Relaxed structures: Pm-3m TmMg(100) on Pnma BaCu2S2(100)

9 cells of TmMg(100) on 3 of BaCu2S2(100), with [010] along [011]; the film is strained by +2.3% and −3.6% in the plane and +1.2% along its normal. The learned potential PET-MAD placed the film on the substrate, for up to three pairs of terminations. DFT then relaxed up to 6 Å on each side of the interface, with the rest of the substrate held and the rest of the film rigid, and the same atoms of each slab alone.

The interface (30 Ba, 60 Cu, 36 Mg, 60 S and 36 Tm atoms), relaxed in r2SCAN+rVV10:
222
Lattice="4.003 10.3203 0 -12.0091 0 0 0 0 50.4" pbc="T T F"
S -9.01 4.749 6.595
S -5.007 4.749 6.595
S -1.004 4.749 6.595
Ba -7.01 6.804 7.293
Ba -3.007 6.804 7.293
Ba 0.996 6.804 7.293
Ba -9.006 1.928 7.617
Ba -5.003 1.928 7.617
Ba -1 1.928 7.617
S -7.007 9.922 8.154
S -3.004 9.922 8.154
S 0.999 9.922 8.154
Cu -9.02 4.747 8.911
Cu -5.017 4.747 8.911
Cu -1.014 4.747 8.911
Cu -5.005 9.119 9.057
Cu -1.002 9.119 9.057
Cu 3.001 9.119 9.057
S -7.004 3.42 9.593
S -3.001 3.42 9.593
S 1.002 3.42 9.593
S -9.007 6.901 9.866
S -5.004 6.901 9.866
S -1.001 6.901 9.866
Cu -11.008 1.106 10.202
Cu -7.005 1.106 10.202
Cu -3.002 1.106 10.202
Cu -7.017 5.642 10.473
Cu -3.014 5.642 10.473
Cu 0.989 5.642 10.473
S -9.008 0.397 11.134
S -5.005 0.397 11.134
S -1.002 0.397 11.134
Ba -7.006 8.5 11.876
Ba -3.003 8.5 11.876
Ba 1 8.5 11.876
Ba -9.007 3.335 12.072
Ba -5.004 3.335 12.072
Ba -1.001 3.335 12.072
S -7.005 5.578 12.835
S -3.002 5.578 12.835
S 1.001 5.578 12.835
Cu -9.007 0.453 13.526
Cu -5.004 0.453 13.526
Cu -1.001 0.453 13.526
Cu -9.007 6.324 13.767
Cu -5.004 6.324 13.767
Cu -1.001 6.324 13.767
S -11.008 1.728 14.101
S -7.005 1.728 14.101
S -3.002 1.728 14.101
S -5.004 8.592 14.457
S -1.001 8.592 14.457
S 3.002 8.592 14.457
Cu -7.005 3.996 14.792
Cu -3.002 3.996 14.792
Cu 1.001 3.996 14.792
Cu -7.005 9.867 15.033
Cu -3.002 9.867 15.033
Cu 1.001 9.867 15.033
S -9.007 4.742 15.724
S -5.004 4.742 15.724
S -1.001 4.742 15.724
Ba -7.005 6.986 16.486
Ba -3.002 6.986 16.486
Ba 1.001 6.986 16.486
Ba -9.007 1.825 16.667
Ba -5.004 1.825 16.667
Ba -1.001 1.825 16.667
S -7.005 9.902 17.429
S -3.002 9.902 17.429
S 1.001 9.902 17.429
Cu -9.007 4.707 18.12
Cu -5.004 4.707 18.12
Cu -1.001 4.707 18.12
Cu -5.004 9.156 18.361
Cu -1.001 9.156 18.361
Cu 3.002 9.156 18.361
S -7.005 3.432 18.696
S -3.002 3.432 18.696
S 1.001 3.432 18.696
S -9.007 6.888 19.052
S -5.004 6.888 19.052
S -1.001 6.888 19.052
Cu -11.008 1.164 19.386
Cu -7.005 1.164 19.386
Cu -3.002 1.164 19.386
Cu -7.005 5.613 19.627
Cu -3.002 5.613 19.627
Cu 1.001 5.613 19.627
S -9.007 0.418 20.318
S -5.004 0.418 20.318
S -1.001 0.418 20.318
Ba -7.005 8.495 21.081
Ba -3.002 8.495 21.081
Ba 1.001 8.495 21.081
Ba -9.007 3.335 21.261
Ba -5.004 3.335 21.261
Ba -1.001 3.335 21.261
S -7.005 5.578 22.023
S -3.002 5.578 22.023
S 1.001 5.578 22.023
Cu -9.007 0.453 22.714
Cu -5.004 0.453 22.714
Cu -1.001 0.453 22.714
Cu -9.007 6.324 22.956
Cu -5.004 6.324 22.956
Cu -1.001 6.324 22.956
S -11.008 1.728 23.29
S -7.005 1.728 23.29
S -3.002 1.728 23.29
S -5.004 8.592 23.646
S -1.001 8.592 23.646
S 3.002 8.592 23.646
Cu -2.911 4.002 23.96
Cu 1.065 3.935 24.078
Cu -7 3.951 24.059
Cu -7.044 9.791 24.204
Cu -2.943 9.935 24.224
Cu 0.922 9.816 24.255
S -4.906 4.795 24.852
S -0.912 4.713 24.967
S -8.971 4.603 25.082
Ba -2.921 7.08 25.519
Ba -6.961 6.902 25.69
Ba -1.158 1.714 25.754
Ba 1.093 6.946 25.798
Ba -9.14 1.55 25.936
Ba -5.051 1.961 25.953
S -2.773 9.989 26.585
S -7.288 9.779 26.691
S 0.832 9.88 26.68
Cu -4.442 4.941 27.226
Cu -8.788 4.321 27.397
Cu -0.699 4.611 27.425
Cu 2.768 9.334 27.631
S -4.88 7.874 27.729
S -2.91 3.38 27.849
S 0.549 2.656 27.965
S -6.543 4.612 27.967
S -1.139 6.85 27.951
Cu -0.978 9.687 28.209
Cu -7.802 0.223 28.589
Cu -0.161 0.731 29.022
Cu -3.687 1.561 29.037
Cu -7.319 2.706 29.011
Cu 1.544 4.253 29.128
Cu -2.58 5.31 29.15
S 2.67 7.561 29.111
Cu -5.352 6.295 29.227
Tm -6.761 8.775 29.329
Tm -3.067 7.9 29.601
Tm -1.149 2.997 30.019
Tm -4.771 3.857 30.028
Tm -8.092 5.339 30.017
Tm -9.599 1.838 30.094
Tm 0.258 6.415 30.055
Tm 1.406 9.77 30.112
Tm -5.99 0.741 30.458
Mg 0.003 0.498 31.837
Mg -5.666 6.553 31.822
Mg 1.436 4.192 31.937
Mg -2.322 5.38 31.851
Mg -4.54 9.733 31.951
Mg -3.466 1.807 32.064
Mg -7.224 3.034 32.051
Mg 2.762 7.592 32.064
Mg -0.902 8.618 32.12
Tm -1.045 2.979 33.819
Tm -6.013 0.679 33.94
Tm -9.574 1.795 33.885
Tm -4.686 4.109 33.885
Tm -8.2 5.297 33.95
Tm 0.267 6.385 33.925
Tm 1.563 9.842 33.918
Tm -3.312 7.583 33.972
Tm -6.886 8.7 33.959
Mg 0.019 0.676 35.797
Mg -3.539 1.823 35.797
Mg -7.098 2.969 35.797
Mg 1.353 4.116 35.797
Mg -2.205 5.263 35.797
Mg -5.763 6.41 35.797
Mg 2.688 7.556 35.797
Mg -0.871 8.703 35.797
Mg -4.429 9.85 35.797
Tm -5.986 0.676 37.687
Tm -9.544 1.823 37.687
Tm -1.093 2.969 37.687
Tm -4.651 4.116 37.687
Tm -8.21 5.263 37.687
Tm 0.241 6.41 37.687
Tm -3.317 7.556 37.687
Tm -6.875 8.703 37.687
Tm 1.576 9.85 37.687
Mg 0.021 0.675 39.623
Mg -3.538 1.822 39.623
Mg -7.096 2.969 39.623
Mg 1.355 4.116 39.623
Mg -2.203 5.262 39.623
Mg -5.762 6.409 39.623
Mg 2.689 7.556 39.623
Mg -0.869 8.702 39.623
Mg -4.427 9.849 39.623
Tm -5.986 0.676 41.595
Tm -9.544 1.823 41.595
Tm -1.093 2.969 41.595
Tm -4.651 4.116 41.595
Tm -8.21 5.263 41.595
Tm 0.241 6.409 41.595
Tm -3.317 7.556 41.595
Tm -6.875 8.703 41.595
Tm 1.576 9.85 41.595
Mg 0.02 0.675 43.614
Mg -3.539 1.822 43.614
Mg -7.097 2.969 43.614
Mg 1.354 4.115 43.614
Mg -2.204 5.262 43.614
Mg -5.762 6.409 43.614
Mg 2.688 7.556 43.614
Mg -0.87 8.702 43.614
Mg -4.428 9.849 43.614

The strained slab of Pm-3m TmMg(100) alone (36 Mg and 36 Tm atoms), relaxed in r2SCAN+rVV10:
72
Lattice="4.003 10.3203 0 -12.0091 0 0 0 0 26.88" pbc="T T F"
Tm -5.99 0.651 6.854
Tm -9.548 1.798 6.854
Tm -1.098 2.945 6.854
Tm -4.656 4.092 6.854
Tm -8.214 5.238 6.854
Tm 0.237 6.385 6.854
Tm -3.321 7.532 6.854
Tm -6.88 8.678 6.854
Tm 1.571 9.825 6.854
Mg 0.014 0.651 8.666
Mg -3.544 1.798 8.666
Mg -7.102 2.945 8.666
Mg 1.349 4.091 8.666
Mg -2.209 5.238 8.666
Mg -5.768 6.385 8.666
Mg 2.683 7.532 8.666
Mg -0.875 8.678 8.666
Mg -4.433 9.825 8.666
Tm -5.99 0.651 10.532
Tm -9.549 1.798 10.532
Tm -1.098 2.945 10.532
Tm -4.656 4.091 10.532
Tm -8.214 5.238 10.532
Tm 0.237 6.385 10.532
Tm -3.322 7.532 10.532
Tm -6.88 8.678 10.532
Tm 1.571 9.825 10.532
Mg 0.014 0.651 12.445
Mg -3.544 1.798 12.445
Mg -7.102 2.944 12.445
Mg 1.349 4.091 12.445
Mg -2.21 5.238 12.445
Mg -5.768 6.384 12.445
Mg 2.683 7.531 12.445
Mg -0.875 8.678 12.445
Mg -4.434 9.825 12.445
Tm -5.99 0.651 14.335
Tm -9.549 1.798 14.335
Tm -1.098 2.944 14.335
Tm -4.656 4.091 14.335
Tm -8.214 5.238 14.335
Tm 0.237 6.384 14.335
Tm -3.322 7.531 14.335
Tm -6.88 8.678 14.335
Tm 1.571 9.825 14.335
Mg 0.016 0.65 16.271
Mg -3.542 1.797 16.271
Mg -7.101 2.944 16.271
Mg 1.35 4.09 16.271
Mg -2.208 5.237 16.271
Mg -5.766 6.384 16.271
Mg 2.684 7.531 16.271
Mg -0.874 8.677 16.271
Mg -4.432 9.824 16.271
Tm -5.991 0.651 18.243
Tm -9.549 1.797 18.243
Tm -1.098 2.944 18.243
Tm -4.656 4.091 18.243
Tm -8.214 5.238 18.243
Tm 0.236 6.384 18.243
Tm -3.322 7.531 18.243
Tm -6.88 8.678 18.243
Tm 1.571 9.824 18.243
Mg 0.015 0.65 20.262
Mg -3.543 1.797 20.262
Mg -7.102 2.944 20.262
Mg 1.349 4.09 20.262
Mg -2.209 5.237 20.262
Mg -5.767 6.384 20.262
Mg 2.684 7.53 20.262
Mg -0.875 8.677 20.262
Mg -4.433 9.824 20.262

The interface (30 Ba, 60 Cu, 36 Mg, 60 S and 36 Tm atoms), relaxed in r2SCAN+rVV10:
222
Lattice="4.003 10.3203 0 -12.0091 0 0 0 0 50.4" pbc="T T F"
S -9.01 4.749 6.735
S -5.007 4.749 6.735
S -1.004 4.749 6.735
Ba -7.01 6.804 7.432
Ba -3.007 6.804 7.432
Ba 0.996 6.804 7.432
Ba -9.006 1.928 7.756
Ba -5.003 1.928 7.756
Ba -1 1.928 7.756
S -7.007 9.922 8.293
S -3.004 9.922 8.293
S 0.999 9.922 8.293
Cu -9.02 4.747 9.05
Cu -5.017 4.747 9.05
Cu -1.014 4.747 9.05
Cu -5.005 9.119 9.197
Cu -1.002 9.119 9.197
Cu 3.001 9.119 9.197
S -7.004 3.42 9.732
S -3.001 3.42 9.732
S 1.002 3.42 9.732
S -9.007 6.901 10.006
S -5.004 6.901 10.006
S -1.001 6.901 10.006
Cu -11.008 1.106 10.342
Cu -7.005 1.106 10.342
Cu -3.002 1.106 10.342
Cu -7.017 5.642 10.612
Cu -3.014 5.642 10.612
Cu 0.989 5.642 10.612
S -9.008 0.397 11.273
S -5.005 0.397 11.273
S -1.002 0.397 11.273
Ba -7.006 8.5 12.016
Ba -3.003 8.5 12.016
Ba 1 8.5 12.016
Ba -9.007 3.335 12.212
Ba -5.004 3.335 12.212
Ba -1.001 3.335 12.212
S -7.005 5.578 12.974
S -3.002 5.578 12.974
S 1.001 5.578 12.974
Cu -9.007 0.453 13.665
Cu -5.004 0.453 13.665
Cu -1.001 0.453 13.665
Cu -9.007 6.324 13.907
Cu -5.004 6.324 13.907
Cu -1.001 6.324 13.907
S -11.008 1.728 14.241
S -7.005 1.728 14.241
S -3.002 1.728 14.241
S -5.004 8.592 14.597
S -1.001 8.592 14.597
S 3.002 8.592 14.597
Cu -7.005 3.996 14.931
Cu -3.002 3.996 14.931
Cu 1.001 3.996 14.931
Cu -7.005 9.867 15.172
Cu -3.002 9.867 15.172
Cu 1.001 9.867 15.172
S -9.007 4.742 15.864
S -5.004 4.742 15.864
S -1.001 4.742 15.864
Ba -7.005 6.986 16.626
Ba -3.002 6.986 16.626
Ba 1.001 6.986 16.626
Ba -9.007 1.825 16.806
Ba -5.004 1.825 16.806
Ba -1.001 1.825 16.806
S -7.005 9.902 17.569
S -3.002 9.902 17.569
S 1.001 9.902 17.569
Cu -9.007 4.707 18.26
Cu -5.004 4.707 18.26
Cu -1.001 4.707 18.26
Cu -5.004 9.156 18.501
Cu -1.001 9.156 18.501
Cu 3.002 9.156 18.501
S -7.005 3.432 18.835
S -3.002 3.432 18.835
S 1.001 3.432 18.835
S -9.007 6.888 19.191
S -5.004 6.888 19.191
S -1.001 6.888 19.191
Cu -11.008 1.164 19.525
Cu -7.005 1.164 19.525
Cu -3.002 1.164 19.525
Cu -7.005 5.613 19.767
Cu -3.002 5.613 19.767
Cu 1.001 5.613 19.767
S -9.007 0.418 20.458
S -5.004 0.418 20.458
S -1.001 0.418 20.458
Ba -7.005 8.495 21.22
Ba -3.002 8.495 21.22
Ba 1.001 8.495 21.22
Ba -9.007 3.335 21.4
Ba -5.004 3.335 21.4
Ba -1.001 3.335 21.4
S -7.005 5.578 22.163
S -3.002 5.578 22.163
S 1.001 5.578 22.163
Cu -9.007 0.453 22.854
Cu -5.004 0.453 22.854
Cu -1.001 0.453 22.854
Cu -9.007 6.324 23.095
Cu -5.004 6.324 23.095
Cu -1.001 6.324 23.095
S -11.008 1.728 23.429
S -7.005 1.728 23.429
S -3.002 1.728 23.429
S -5.004 8.592 23.785
S -1.001 8.592 23.785
S 3.002 8.592 23.785
Cu -7.015 3.952 24.108
Cu -3.005 3.975 24.115
Cu 0.973 3.978 24.112
Cu -7.019 9.865 24.338
Cu -3.02 9.856 24.365
Cu 1.02 9.852 24.375
S -9.027 4.715 24.972
S -5.022 4.741 24.981
S -1.006 4.765 25.022
Ba -7.017 6.952 25.734
Ba -3.029 6.959 25.777
Ba 0.999 6.967 25.856
Ba -5.001 1.804 25.96
Ba -0.988 1.863 26.034
Ba -9.06 1.795 26.072
S -7.061 9.863 26.753
S -3.053 9.882 26.834
S 1.038 9.915 26.768
Cu -8.894 4.686 27.282
Cu -1.029 4.833 27.423
Cu -5.149 4.715 27.464
S -6.995 3.403 27.782
S -3.088 3.62 27.763
Cu -0.909 9.386 27.766
Cu 2.945 9.315 27.918
Cu -5.165 9.322 27.965
S 0.91 3.689 28.07
S -4.977 6.912 28.247
S -9.018 6.84 28.281
S -1.146 7.04 28.412
Cu -6.643 1.217 29.032
Cu -11.327 0.149 29.177
Mg -7.058 7.849 29.427
Mg -2.897 8.891 29.374
Cu -1.643 3.474 29.522
Cu -9.704 4.936 29.564
Mg -1.822 0.894 29.712
Mg -3.16 5.715 29.765
Mg -4.51 2.793 29.879
Cu -5.827 5.524 29.975
Mg 1.485 8.318 29.974
Mg -0.071 5.476 30.127
Cu -0.667 10.317 30.073
Mg -7.699 3.426 30.206
Mg -9.068 0.378 30.282
Tm 0.91 2.711 30.726
Tm -8.764 6.079 31.781
Tm -4.744 7.887 31.824
Tm -7.869 9.682 31.833
Tm -6.516 0.972 31.872
Tm -1.147 7.715 31.867
Tm -2.182 3.667 32.167
Tm -3.289 0.258 32.395
Tm -5.565 4.673 32.428
Mg -9.36 0.34 33.675
Mg -8.214 3.477 33.705
Mg 0.451 4.928 33.684
Mg -0.766 1.496 33.931
Mg 1.759 8.118 33.892
Mg -3.108 6.079 34.001
Mg -6.803 7.197 34.051
Mg -4.514 2.475 34.16
Mg -1.877 9.423 34.196
Tm -3.382 0.252 35.843
Tm -6.941 1.399 35.843
Tm -10.499 2.546 35.843
Tm -2.048 3.692 35.843
Tm -5.606 4.839 35.843
Tm -9.165 5.986 35.843
Tm -0.714 7.132 35.843
Tm -4.272 8.279 35.843
Tm -7.83 9.426 35.843
Mg -9.387 0.252 37.734
Mg -0.936 1.399 37.734
Mg -4.494 2.546 37.734
Mg -8.053 3.692 37.734
Mg 0.398 4.839 37.734
Mg -3.16 5.986 37.734
Mg -6.718 7.132 37.734
Mg 1.733 8.279 37.734
Mg -1.826 9.426 37.734
Tm -3.385 0.254 39.697
Tm -6.943 1.4 39.697
Tm -10.502 2.547 39.697
Tm -2.051 3.694 39.697
Tm -5.609 4.84 39.697
Tm -9.167 5.987 39.697
Tm -0.716 7.134 39.697
Tm -4.275 8.28 39.697
Tm -7.833 9.427 39.697
Mg -9.385 0.255 41.653
Mg -0.934 1.402 41.653
Mg -4.492 2.549 41.653
Mg -8.05 3.695 41.653
Mg 0.4 4.842 41.653
Mg -3.158 5.989 41.653
Mg -6.716 7.136 41.653
Mg 1.735 8.282 41.653
Mg -1.823 9.429 41.653
Tm -3.381 0.253 43.559
Tm -6.939 1.4 43.559
Tm -10.498 2.547 43.559
Tm -2.047 3.694 43.559
Tm -5.605 4.84 43.559
Tm -9.163 5.987 43.559
Tm -0.712 7.134 43.559
Tm -4.271 8.28 43.559
Tm -7.829 9.427 43.559

The strained slab of Pm-3m TmMg(100) alone (36 Mg and 36 Tm atoms), relaxed in r2SCAN+rVV10:
72
Lattice="4.003 10.3203 0 -12.0091 0 0 0 0 26.88" pbc="T T F"
Mg -9.451 0.286 6.748
Mg -0.999 1.435 6.748
Mg -4.559 2.581 6.748
Mg -8.117 3.727 6.749
Mg 0.334 4.872 6.749
Mg -3.226 6.019 6.749
Mg -6.782 7.165 6.749
Mg 1.668 8.311 6.747
Mg -1.891 9.459 6.748
Tm -3.446 0.286 8.757
Tm -7.005 1.433 8.758
Tm -10.563 2.579 8.758
Tm -2.113 3.726 8.758
Tm -5.67 4.873 8.76
Tm -9.229 6.02 8.759
Tm -0.778 7.167 8.758
Tm -4.337 8.313 8.758
Tm -7.895 9.46 8.757
Mg -9.452 0.286 10.67
Mg -1.001 1.433 10.67
Mg -4.559 2.579 10.67
Mg -8.117 3.726 10.67
Mg 0.334 4.873 10.67
Mg -3.224 6.02 10.67
Mg -6.783 7.167 10.67
Mg 1.668 8.314 10.67
Mg -1.89 9.46 10.67
Tm -3.447 0.286 12.55
Tm -7.005 1.433 12.55
Tm -10.563 2.58 12.55
Tm -2.113 3.726 12.55
Tm -5.671 4.873 12.55
Tm -9.229 6.02 12.55
Tm -0.778 7.166 12.55
Tm -4.337 8.313 12.55
Tm -7.895 9.46 12.55
Mg -9.452 0.286 14.441
Mg -1.001 1.433 14.441
Mg -4.559 2.58 14.441
Mg -8.117 3.726 14.441
Mg 0.334 4.873 14.441
Mg -3.225 6.02 14.441
Mg -6.783 7.166 14.441
Mg 1.668 8.313 14.441
Mg -1.89 9.46 14.441
Tm -3.45 0.287 16.404
Tm -7.008 1.434 16.404
Tm -10.566 2.581 16.404
Tm -2.115 3.728 16.404
Tm -5.674 4.874 16.404
Tm -9.232 6.021 16.404
Tm -0.781 7.168 16.404
Tm -4.339 8.314 16.404
Tm -7.897 9.461 16.404
Mg -9.449 0.289 18.36
Mg -0.998 1.436 18.36
Mg -4.557 2.583 18.36
Mg -8.115 3.729 18.36
Mg 0.336 4.876 18.36
Mg -3.222 6.023 18.36
Mg -6.781 7.17 18.36
Mg 1.67 8.316 18.36
Mg -1.888 9.463 18.36
Tm -3.446 0.287 20.266
Tm -7.004 1.434 20.266
Tm -10.562 2.581 20.266
Tm -2.111 3.728 20.266
Tm -5.67 4.874 20.266
Tm -9.228 6.021 20.266
Tm -0.777 7.168 20.266
Tm -4.335 8.314 20.266
Tm -7.893 9.461 20.266

The interface (30 Ba, 60 Cu, 36 Mg, 60 S and 36 Tm atoms), relaxed in r2SCAN+rVV10:
222
Lattice="4.003 10.3203 0 -12.0091 0 0 0 0 51.2" pbc="T T F"
Ba -9.01 3.756 6.675
Ba -5.007 3.756 6.675
Ba -1.004 3.756 6.675
S -7.006 5.883 7.147
S -3.003 5.883 7.147
S 1 5.883 7.147
Cu -9.009 6.907 7.526
Cu -5.006 6.907 7.526
Cu -1.003 6.907 7.526
Cu -9.007 0.653 8.084
Cu -5.004 0.653 8.084
Cu -1.001 0.653 8.084
S -11.01 1.858 8.154
S -7.007 1.858 8.154
S -3.004 1.858 8.154
S -5.001 8.803 8.715
S -0.998 8.803 8.715
S 3.005 8.803 8.715
Cu -7.008 4.135 9.059
Cu -3.005 4.135 9.059
Cu 0.998 4.135 9.059
Cu -7.003 9.844 9.3
Cu -3 9.844 9.3
Cu 1.003 9.844 9.3
S -9.008 4.71 10.014
S -5.005 4.71 10.014
S -1.002 4.71 10.014
Ba -7.007 7.029 10.596
Ba -3.004 7.029 10.596
Ba 0.999 7.029 10.596
Ba -9.008 1.825 10.994
Ba -5.005 1.825 10.994
Ba -1.002 1.825 10.994
S -7.005 9.932 11.688
S -3.002 9.932 11.688
S 1.001 9.932 11.688
Cu -9.007 4.707 12.343
Cu -5.004 4.707 12.343
Cu -1.001 4.707 12.343
Cu -5.004 9.156 12.584
Cu -1.001 9.156 12.584
Cu 3.002 9.156 12.584
S -7.005 3.432 12.919
S -3.002 3.432 12.919
S 1.001 3.432 12.919
S -9.007 6.888 13.275
S -5.004 6.888 13.275
S -1.001 6.888 13.275
Cu -11.008 1.164 13.609
Cu -7.005 1.164 13.609
Cu -3.002 1.164 13.609
Cu -7.005 5.613 13.85
Cu -3.002 5.613 13.85
Cu 1.001 5.613 13.85
S -9.007 0.418 14.541
S -5.004 0.418 14.541
S -1.001 0.418 14.541
Ba -7.005 8.495 15.304
Ba -3.002 8.495 15.304
Ba 1.001 8.495 15.304
Ba -9.007 3.335 15.484
Ba -5.004 3.335 15.484
Ba -1.001 3.335 15.484
S -7.005 5.578 16.246
S -3.002 5.578 16.246
S 1.001 5.578 16.246
Cu -9.007 0.453 16.938
Cu -5.004 0.453 16.938
Cu -1.001 0.453 16.938
Cu -9.007 6.324 17.179
Cu -5.004 6.324 17.179
Cu -1.001 6.324 17.179
S -11.008 1.728 17.513
S -7.005 1.728 17.513
S -3.002 1.728 17.513
S -5.004 8.592 17.869
S -1.001 8.592 17.869
S 3.002 8.592 17.869
Cu -7.005 3.996 18.203
Cu -3.002 3.996 18.203
Cu 1.001 3.996 18.203
Cu -7.005 9.867 18.445
Cu -3.002 9.867 18.445
Cu 1.001 9.867 18.445
S -9.007 4.742 19.136
S -5.004 4.742 19.136
S -1.001 4.742 19.136
Ba -7.005 6.986 19.898
Ba -3.002 6.986 19.898
Ba 1.001 6.986 19.898
Ba -9.007 1.825 20.078
Ba -5.004 1.825 20.078
Ba -1.001 1.825 20.078
S -7.005 9.902 20.84
S -3.002 9.902 20.84
S 1.001 9.902 20.84
Cu -9.007 4.707 21.532
Cu -5.004 4.707 21.532
Cu -1.001 4.707 21.532
Cu -5.004 9.156 21.773
Cu -1.001 9.156 21.773
Cu 3.002 9.156 21.773
S -7.005 3.432 22.107
S -3.002 3.432 22.107
S 1.001 3.432 22.107
S -9.007 6.888 22.463
S -5.004 6.888 22.463
S -1.001 6.888 22.463
Cu -11.008 1.164 22.797
Cu -7.005 1.164 22.797
Cu -3.002 1.164 22.797
Cu -7.005 5.613 23.039
Cu -3.002 5.613 23.039
Cu 1.001 5.613 23.039
S -9.015 0.43 23.566
S -4.999 0.419 23.575
S -0.999 0.445 23.608
Ba -6.998 8.608 24.387
Ba 1.027 8.635 24.388
Ba -3.053 8.696 24.495
Ba -5.011 3.17 24.7
Ba -1.03 3.134 24.848
Ba -8.981 3.038 24.948
S -7.007 5.426 25.328
S -2.998 5.525 25.542
Cu -9.043 6.251 25.836
S 0.941 5.305 25.895
Cu -4.997 6.334 26.021
Cu -1.016 6.451 26.014
S 3.11 8.339 26.744
S -0.917 8.633 26.687
S -6.864 1.747 26.925
S -5.303 8.438 26.877
S -10.743 1.72 27.247
S -2.77 2.502 27.526
Cu -3.657 4.576 27.648
Cu 0.788 3.866 27.725
Cu -4.947 2.332 27.943
Cu -8.661 0.676 28.058
Ba -6.998 6.227 28.275
Ba 1.004 7.298 28.409
Ba -3.044 7.736 28.433
Cu -8.05 9.579 28.438
Cu -6.104 0.278 28.526
Cu -5.856 9.355 29.601
Tm -10.983 1.614 29.809
S -0.088 4.231 29.859
Cu -1.624 0.235 29.968
S -3.962 5.239 30.035
Tm -2.667 2.821 30.087
Cu -5.15 1.601 30.253
S -8.571 2.961 30.322
Tm -7.617 0.408 30.796
Tm -0.173 9.61 30.992
Tm -8.286 8.536 31.076
Tm -6.215 3.899 31.159
Tm -9.851 5.084 31.17
Tm -1.456 6.153 31.265
Tm -4.986 7.397 31.42
Mg -1.599 0.691 32.675
Mg -5.029 1.67 32.914
Mg -8.802 2.714 32.946
Mg -0.294 3.732 32.903
Mg 1.078 7.423 32.867
Mg -6.029 9.924 32.891
Mg -7.449 6.158 32.984
Mg -2.47 8.554 32.962
Mg -3.788 4.914 33.08
Tm -7.576 0.501 34.823
Tm -6.279 3.919 34.822
Tm -9.899 5.072 34.779
Tm -1.358 6.201 34.786
Tm -4.95 7.396 34.814
Tm -8.484 8.57 34.764
Tm 0.015 9.664 34.837
Tm -11.187 1.631 34.92
Tm -2.67 2.743 34.917
Mg -1.595 0.489 36.706
Mg -5.153 1.635 36.706
Mg -8.712 2.782 36.706
Mg -0.261 3.929 36.706
Mg -3.819 5.075 36.706
Mg -7.377 6.222 36.706
Mg 1.074 7.369 36.706
Mg -2.485 8.515 36.706
Mg -6.043 9.662 36.706
Tm -7.6 0.489 38.596
Tm -11.158 1.635 38.596
Tm -2.707 2.782 38.596
Tm -6.265 3.929 38.596
Tm -9.824 5.075 38.596
Tm -1.373 6.222 38.596
Tm -4.931 7.369 38.596
Tm -8.489 8.515 38.596
Tm -0.038 9.662 38.596
Mg -1.593 0.488 40.532
Mg -5.152 1.635 40.532
Mg -8.71 2.781 40.532
Mg -0.259 3.928 40.532
Mg -3.817 5.075 40.532
Mg -7.376 6.221 40.532
Mg 1.075 7.368 40.532
Mg -2.483 8.515 40.532
Mg -6.041 9.662 40.532
Tm -7.6 0.488 42.504
Tm -11.158 1.635 42.504
Tm -2.707 2.782 42.504
Tm -6.265 3.928 42.504
Tm -9.824 5.075 42.504
Tm -1.373 6.222 42.504
Tm -4.931 7.369 42.504
Tm -8.489 8.515 42.504
Tm -0.038 9.662 42.504
Mg -1.594 0.488 44.523
Mg -5.152 1.635 44.523
Mg -8.711 2.781 44.523
Mg -0.26 3.928 44.523
Mg -3.818 5.075 44.523
Mg -7.376 6.221 44.523
Mg 1.074 7.368 44.523
Mg -2.484 8.515 44.523
Mg -6.042 9.661 44.523
